Relaxed structures from a DFT study of SiF3I adsorbed on Si/Ti-terminated C54-TiSi2(131) (axes a < b < c)

They can include metastable forms and reference structures, such as a clean host or a free molecule. Learned potentials proposed many of the starting structures, and made any amorphous part.

A slab (F3ISi49Ti24), relaxed in rev-vdW-DF2 with the first 36 atoms held:
77
Lattice="11.2998 0 0 -0.3276 9.7828 0 0 0 25" pbc="T T F"
Ti 2.534 0.134 6.02
Si -0.004 1.211 6
Si 8.731 2.317 6.04
Ti 6.192 3.394 6.02
Si 3.653 4.472 6
Si 1.088 5.578 6.04
Ti 9.849 6.655 6.02
Si 7.311 7.733 6
Si 4.746 8.839 6.04
Si 6.667 0.95 6.575
Si 4.103 2.057 6.615
Ti 1.564 3.134 6.596
Si 10.325 4.211 6.575
Si 7.76 5.317 6.615
Ti 5.221 6.395 6.596
Si 2.682 7.472 6.575
Si 0.117 8.578 6.615
Ti 8.879 9.656 6.596
Si 4.083 0.167 8.302
Si 1.518 1.274 8.342
Ti 10.279 2.351 8.322
Si 7.74 3.428 8.302
Si 5.175 4.535 8.342
Ti 2.636 5.612 8.322
Si 0.098 6.689 8.302
Si 8.832 7.796 8.342
Ti 6.294 8.873 8.322
Si 8.189 1.013 8.918
Ti 5.651 2.09 8.898
Si 3.112 3.168 8.878
Si 0.547 4.274 8.918
Ti 9.308 5.351 8.898
Si 6.769 6.428 8.878
Si 4.204 7.535 8.918
Ti 1.666 8.612 8.898
Si 10.427 9.69 8.878
Si 0.512 2.388 10.626
Si 4.171 5.652 10.626
Si 7.835 8.906 10.622
Si 5.605 0.247 10.666
Ti 3.045 1.326 10.665
Si 9.255 3.522 10.685
Ti 6.702 4.592 10.678
Si 1.616 6.785 10.689
Ti 10.362 7.852 10.689
Ti 9.728 1.04 11.211
Si 7.223 2.151 11.184
Ti 2.085 4.305 11.198
Si 10.886 5.407 11.18
Ti 5.751 7.556 11.208
Si 3.241 8.671 11.201
Si 0.959 0.002 11.299
Si 4.607 3.261 11.283
Si 8.268 6.517 11.282
Si 4.682 1.267 12.826
Ti 7.136 0.268 12.875
Ti 10.785 3.548 12.894
Si 8.323 4.542 12.931
Ti 3.152 6.798 12.896
Si 0.708 7.821 12.928
Si 1.97 2.471 12.951
Si 5.629 5.723 12.977
Si 9.296 8.988 12.978
Ti 9.874 6.52 13.444
Ti 2.569 0.029 13.513
Si 11.247 1.059 13.492
Si 8.732 2.119 13.507
Ti 6.187 3.237 13.485
Si 3.606 4.3 13.473
Si 1.11 5.369 13.521
Si 7.288 7.562 13.49
Si 4.783 8.604 13.518
F 2.938 0.615 15.723
I 5.86 2.272 16.32
F 2.518 2.995 16.629
Si 3.495 1.764 16.722
F 3.371 1.119 18.16

A slab (F3ISi49Ti24), relaxed in rev-vdW-DF2 with the first 36 atoms held:
77
Lattice="11.2998 0 0 -0.3276 9.7828 0 0 0 25" pbc="T T F"
Ti 2.534 0.134 6.02
Si -0.004 1.211 6
Si 8.731 2.317 6.04
Ti 6.192 3.394 6.02
Si 3.653 4.472 6
Si 1.088 5.578 6.04
Ti 9.849 6.655 6.02
Si 7.311 7.733 6
Si 4.746 8.839 6.04
Si 6.667 0.95 6.575
Si 4.103 2.057 6.615
Ti 1.564 3.134 6.596
Si 10.325 4.211 6.575
Si 7.76 5.317 6.615
Ti 5.221 6.395 6.596
Si 2.682 7.472 6.575
Si 0.117 8.578 6.615
Ti 8.879 9.656 6.596
Si 4.083 0.167 8.302
Si 1.518 1.274 8.342
Ti 10.279 2.351 8.322
Si 7.74 3.428 8.302
Si 5.175 4.535 8.342
Ti 2.636 5.612 8.322
Si 0.098 6.689 8.302
Si 8.832 7.796 8.342
Ti 6.294 8.873 8.322
Si 8.189 1.013 8.918
Ti 5.651 2.09 8.898
Si 3.112 3.168 8.878
Si 0.547 4.274 8.918
Ti 9.308 5.351 8.898
Si 6.769 6.428 8.878
Si 4.204 7.535 8.918
Ti 1.666 8.612 8.898
Si 10.427 9.69 8.878
Si 0.521 2.388 10.624
Si 4.171 5.648 10.624
Si 7.83 8.914 10.623
Si 5.6 0.264 10.685
Ti 3.047 1.328 10.688
Si 9.266 3.514 10.677
Ti 6.708 4.59 10.67
Si 1.612 6.782 10.685
Ti 10.36 7.853 10.675
Ti 9.736 1.034 11.203
Si 7.232 2.15 11.188
Ti 2.093 4.3 11.221
Si 10.881 5.413 11.199
Ti 5.743 7.571 11.178
Si 3.244 8.665 11.179
Si 4.612 3.264 11.304
Si 8.272 6.523 11.287
Si 0.624 9.779 11.282
Ti 7.132 0.282 12.891
Si 4.688 1.284 12.918
Ti 10.796 3.53 12.885
Si 8.346 4.539 12.868
Si 5.62 5.742 12.926
Ti 3.14 6.8 12.888
Si 0.681 7.793 12.918
Si 1.975 2.462 12.978
Si 9.282 8.978 12.966
Ti 2.227 9.776 13.446
Si 11.264 1.04 13.486
Si 8.759 2.095 13.508
Ti 6.222 3.282 13.479
Si 3.64 4.311 13.53
Si 1.1 5.359 13.514
Ti 9.844 6.512 13.515
Si 7.229 7.572 13.466
Si 4.769 8.614 13.52
F 9.409 6.098 15.74
I 6.487 4.269 16.255
F 9.847 3.687 16.524
Si 8.836 4.889 16.665
F 8.923 5.467 18.136

A slab (F3ISi49Ti24), relaxed in rev-vdW-DF2 with the first 36 atoms held:
77
Lattice="11.2998 0 0 -0.3276 9.7828 0 0 0 25" pbc="T T F"
Ti 2.534 0.134 6.02
Si -0.004 1.211 6
Si 8.731 2.317 6.04
Ti 6.192 3.394 6.02
Si 3.653 4.472 6
Si 1.088 5.578 6.04
Ti 9.849 6.655 6.02
Si 7.311 7.733 6
Si 4.746 8.839 6.04
Si 6.667 0.95 6.575
Si 4.103 2.057 6.615
Ti 1.564 3.134 6.596
Si 10.325 4.211 6.575
Si 7.76 5.317 6.615
Ti 5.221 6.395 6.596
Si 2.682 7.472 6.575
Si 0.117 8.578 6.615
Ti 8.879 9.656 6.596
Si 4.083 0.167 8.302
Si 1.518 1.274 8.342
Ti 10.279 2.351 8.322
Si 7.74 3.428 8.302
Si 5.175 4.535 8.342
Ti 2.636 5.612 8.322
Si 0.098 6.689 8.302
Si 8.832 7.796 8.342
Ti 6.294 8.873 8.322
Si 8.189 1.013 8.918
Ti 5.651 2.09 8.898
Si 3.112 3.168 8.878
Si 0.547 4.274 8.918
Ti 9.308 5.351 8.898
Si 6.769 6.428 8.878
Si 4.204 7.535 8.918
Ti 1.666 8.612 8.898
Si 10.427 9.69 8.878
Si 0.514 2.391 10.625
Si 4.173 5.652 10.623
Si 7.831 8.914 10.627
Si 5.603 0.259 10.683
Ti 3.047 1.331 10.678
Si 9.26 3.522 10.682
Ti 6.701 4.591 10.684
Si 1.616 6.782 10.681
Ti 10.36 7.851 10.683
Ti 9.731 1.042 11.211
Si 7.229 2.148 11.182
Ti 2.089 4.306 11.203
Si 10.886 5.409 11.183
Ti 5.749 7.561 11.2
Si 3.246 8.67 11.184
Si 0.953 0.003 11.296
Si 4.608 3.262 11.281
Si 8.267 6.524 11.282
Ti 7.132 0.285 12.893
Si 4.679 1.289 12.908
Ti 10.789 3.545 12.891
Si 8.339 4.548 12.909
Ti 3.146 6.8 12.889
Si 0.697 7.804 12.9
Si 1.968 2.473 12.957
Si 5.629 5.733 12.966
Si 9.29 8.991 12.976
Ti 6.211 3.265 13.448
Ti 9.87 6.526 13.448
Ti 2.556 0.001 13.476
Si 11.259 1.058 13.497
Si 8.743 2.113 13.517
Si 3.618 4.304 13.494
Si 1.108 5.362 13.525
Si 7.272 7.575 13.49
Si 4.766 8.625 13.494
I 2.214 0.396 16.327
F 5.542 0.706 16.706
F 4.406 8.076 17.152
Si 4.061 9.606 17.332
F 4.314 0.136 18.883

A slab (F3ISi49Ti24), relaxed in rev-vdW-DF2 with the first 36 atoms held:
77
Lattice="11.2998 0 0 -0.3276 9.7828 0 0 0 25" pbc="T T F"
Ti 2.534 0.134 6.02
Si -0.004 1.211 6
Si 8.731 2.317 6.04
Ti 6.192 3.394 6.02
Si 3.653 4.472 6
Si 1.088 5.578 6.04
Ti 9.849 6.655 6.02
Si 7.311 7.733 6
Si 4.746 8.839 6.04
Si 6.667 0.95 6.575
Si 4.103 2.057 6.615
Ti 1.564 3.134 6.596
Si 10.325 4.211 6.575
Si 7.76 5.317 6.615
Ti 5.221 6.395 6.596
Si 2.682 7.472 6.575
Si 0.117 8.578 6.615
Ti 8.879 9.656 6.596
Si 4.083 0.167 8.302
Si 1.518 1.274 8.342
Ti 10.279 2.351 8.322
Si 7.74 3.428 8.302
Si 5.175 4.535 8.342
Ti 2.636 5.612 8.322
Si 0.098 6.689 8.302
Si 8.832 7.796 8.342
Ti 6.294 8.873 8.322
Si 8.189 1.013 8.918
Ti 5.651 2.09 8.898
Si 3.112 3.168 8.878
Si 0.547 4.274 8.918
Ti 9.308 5.351 8.898
Si 6.769 6.428 8.878
Si 4.204 7.535 8.918
Ti 1.666 8.612 8.898
Si 10.427 9.69 8.878
Si 0.512 2.388 10.626
Si 4.171 5.653 10.626
Si 7.835 8.906 10.622
Si 5.605 0.248 10.667
Ti 3.045 1.326 10.666
Si 9.255 3.522 10.686
Ti 6.702 4.593 10.678
Si 1.616 6.785 10.689
Ti 10.362 7.852 10.689
Ti 9.728 1.04 11.21
Si 7.223 2.151 11.184
Ti 2.085 4.306 11.197
Si 10.886 5.407 11.18
Ti 5.751 7.557 11.207
Si 3.242 8.672 11.2
Si 0.959 0.003 11.3
Si 4.608 3.261 11.282
Si 8.268 6.518 11.281
Si 4.683 1.268 12.827
Ti 7.136 0.269 12.875
Ti 10.785 3.548 12.894
Si 8.323 4.542 12.931
Ti 3.151 6.799 12.896
Si 0.708 7.821 12.926
Si 1.97 2.472 12.95
Si 5.629 5.724 12.977
Si 9.296 8.99 12.978
Ti 9.874 6.521 13.443
Ti 2.569 0.029 13.513
Si 11.247 1.059 13.492
Si 8.733 2.118 13.507
Ti 6.187 3.238 13.484
Si 3.607 4.301 13.469
Si 1.11 5.37 13.521
Si 7.287 7.563 13.49
Si 4.783 8.604 13.518
F 2.943 0.619 15.719
I 5.849 2.297 16.328
F 2.5 3.001 16.606
Si 3.486 1.778 16.716
F 3.356 1.14 18.158

A slab (F3ISi49Ti24), relaxed in rev-vdW-DF2 with the first 36 atoms held:
77
Lattice="11.2998 0 0 -0.3276 9.7828 0 0 0 25" pbc="T T F"
Ti 2.534 0.134 6.02
Si -0.004 1.211 6
Si 8.731 2.317 6.04
Ti 6.192 3.394 6.02
Si 3.653 4.472 6
Si 1.088 5.578 6.04
Ti 9.849 6.655 6.02
Si 7.311 7.733 6
Si 4.746 8.839 6.04
Si 6.667 0.95 6.575
Si 4.103 2.057 6.615
Ti 1.564 3.134 6.596
Si 10.325 4.211 6.575
Si 7.76 5.317 6.615
Ti 5.221 6.395 6.596
Si 2.682 7.472 6.575
Si 0.117 8.578 6.615
Ti 8.879 9.656 6.596
Si 4.083 0.167 8.302
Si 1.518 1.274 8.342
Ti 10.279 2.351 8.322
Si 7.74 3.428 8.302
Si 5.175 4.535 8.342
Ti 2.636 5.612 8.322
Si 0.098 6.689 8.302
Si 8.832 7.796 8.342
Ti 6.294 8.873 8.322
Si 8.189 1.013 8.918
Ti 5.651 2.09 8.898
Si 3.112 3.168 8.878
Si 0.547 4.274 8.918
Ti 9.308 5.351 8.898
Si 6.769 6.428 8.878
Si 4.204 7.535 8.918
Ti 1.666 8.612 8.898
Si 10.427 9.69 8.878
Si 0.513 2.389 10.626
Si 4.17 5.655 10.632
Si 7.834 8.908 10.625
Si 5.606 0.249 10.672
Ti 3.046 1.329 10.672
Si 9.257 3.523 10.688
Ti 6.7 4.596 10.692
Si 1.617 6.788 10.688
Ti 10.362 7.854 10.691
Ti 9.734 1.04 11.201
Si 7.232 2.149 11.181
Ti 2.08 4.308 11.177
Si 10.887 5.409 11.178
Ti 5.752 7.554 11.213
Si 3.24 8.674 11.194
Si 0.959 0.004 11.3
Si 4.61 3.259 11.268
Si 8.27 6.52 11.288
Si 4.693 1.279 12.847
Ti 7.135 0.277 12.883
Ti 10.787 3.55 12.893
Si 8.332 4.542 12.934
Ti 3.151 6.807 12.893
Si 0.712 7.825 12.925
Si 1.97 2.484 12.952
Si 5.641 5.725 13.006
Si 9.294 8.998 12.976
Si 3.578 4.318 13.424
Ti 9.88 6.526 13.446
Ti 2.577 0.033 13.508
Si 11.253 1.06 13.497
Si 8.75 2.1 13.505
Ti 6.197 3.244 13.466
Si 1.121 5.363 13.519
Si 7.293 7.577 13.498
Si 4.782 8.61 13.501
F 3.173 0.686 15.748
I 5.542 3.131 16.401
Si 4.351 1.032 16.795
F 5.003 9.582 16.832
F 3.623 1.154 18.194
